Relaxed crystal structures

RbPbBr3 (P4/mbm), relaxed in r2SCAN+rVV10:
{"group": "P4/mbm", "cell": {"a": 8.01, "c": 5.953}, "sites": [["Pb", "2a", 0, 0, 0], ["Rb", "2c", 0, 0.5, 0.5], ["Br", "2b", 0, 0, 0.5], ["Br", "4g", 0.17, 0.67, 0]]}

RbTl4Br5 (P4/mmm), relaxed in r2SCAN+rVV10:
{"group": "P4/mmm", "cell": {"a": 3.974, "c": 19.834}, "sites": [["Rb", "1a", 0, 0, 0], ["Tl", "2g", 0, 0, 0.2031], ["Tl", "2g", 0, 0, 0.401], ["Br", "2h", 0.5, 0.5, 0.1033], ["Br", "2h", 0.5, 0.5, 0.302], ["Br", "1d", 0.5, 0.5, 0.5]]}

RbIn4Br5 (P4/mmm), relaxed in r2SCAN+rVV10:
{"group": "P4/mmm", "cell": {"a": 3.96, "c": 19.736}, "sites": [["Rb", "1a", 0, 0, 0], ["In", "2g", 0, 0, 0.2045], ["In", "2g", 0, 0, 0.4014], ["Br", "2h", 0.5, 0.5, 0.104], ["Br", "2h", 0.5, 0.5, 0.3028], ["Br", "1d", 0.5, 0.5, 0.5]]}

RbSnBr3 (Pmc21), relaxed in r2SCAN+rVV10:
{"group": "Pmc2_1", "cell": {"a": 5.822, "b": 8.458, "c": 7.488}, "sites": [["Sn", "2a", 0, 0.2611, 0.025], ["Rb", "2b", 0.5, 0.1846, 0.5602], ["Br", "2b", 0.5, 0.2435, 1.042], ["Br", "2a", 0, 0.3985, 0.6844], ["Br", "2a", 0, 0.0308, 0.3439]]}

CsRbSn2Br6 (Amm2), relaxed in r2SCAN+rVV10:
{"group": "Amm2", "cell": {"a": 5.854, "b": 11.292, "c": 11.317}, "sites": [["Cs", "2a", 0, 0, 0], ["Rb", "2a", 0, 0, 0.4714], ["Sn", "4e", 0.5, 0.2482, 0.7479], ["Br", "2b", 0.5, 0, 0.1933], ["Br", "2b", 0.5, 0, 0.8115], ["Br", "4d", 0, 0.2475, 0.2496], ["Br", "4e", 0.5, 0.1849, 0.4974]]}

CsRbPb2Br6 (Pm), relaxed in r2SCAN+rVV10:
{"group": "Pm", "cell": {"a": 8.286, "b": 5.954, "c": 7.868, "beta": 89.96}, "sites": [["Pb", "1a", 0.259, 0, 0.02], ["Pb", "1a", 0.7333, 0, 0.5221], ["Rb", "1b", 0.1911, 0.5, 0.5538], ["Cs", "1b", 0.7954, 0.5, 0.0469], ["Br", "1b", 0.252, 0.5, 0.0201], ["Br", "1b", 0.7556, 0.5, 0.5358], ["Br", "1a", 0.4034, 0, 0.6723], ["Br", "1a", 0.5827, 0, 0.1805], ["Br", "1a", 0.0484, 0, 0.3304], ["Br", "1a", 0.9484, 0, 0.8269]]}

CsRbPb2Br6 (Pm), relaxed in r2SCAN:
{"group": "Pm", "cell": {"a": 8.249, "b": 5.998, "c": 8.113, "beta": 90.05}, "sites": [["Pb", "1a", 0.259, 0, 0.02], ["Pb", "1a", 0.7443, 0, 0.5195], ["Rb", "1b", 0.2057, 0.5, 0.5571], ["Cs", "1b", 0.7823, 0.5, 0.0376], ["Br", "1b", 0.2511, 0.5, 0.0093], ["Br", "1b", 0.7652, 0.5, 0.5259], ["Br", "1a", 0.4207, 0, 0.6872], ["Br", "1a", 0.5785, 0, 0.192], ["Br", "1a", 0.0632, 0, 0.3335], ["Br", "1a", 0.9466, 0, 0.8275]]}

CsRbPb2Br6 (I-42m), relaxed in r2SCAN+rVV10:
{"group": "I-42m", "cell": {"a": 8.053, "c": 11.962}, "sites": [["Cs", "2a", 0, 0, 0], ["Rb", "2b", 0, 0, 0.5], ["Pb", "4d", 0, 0.5, 0.25], ["Br", "4c", 0, 0.5, 0], ["Br", "8i", 0.1755, 0.1755, 0.2597]]}
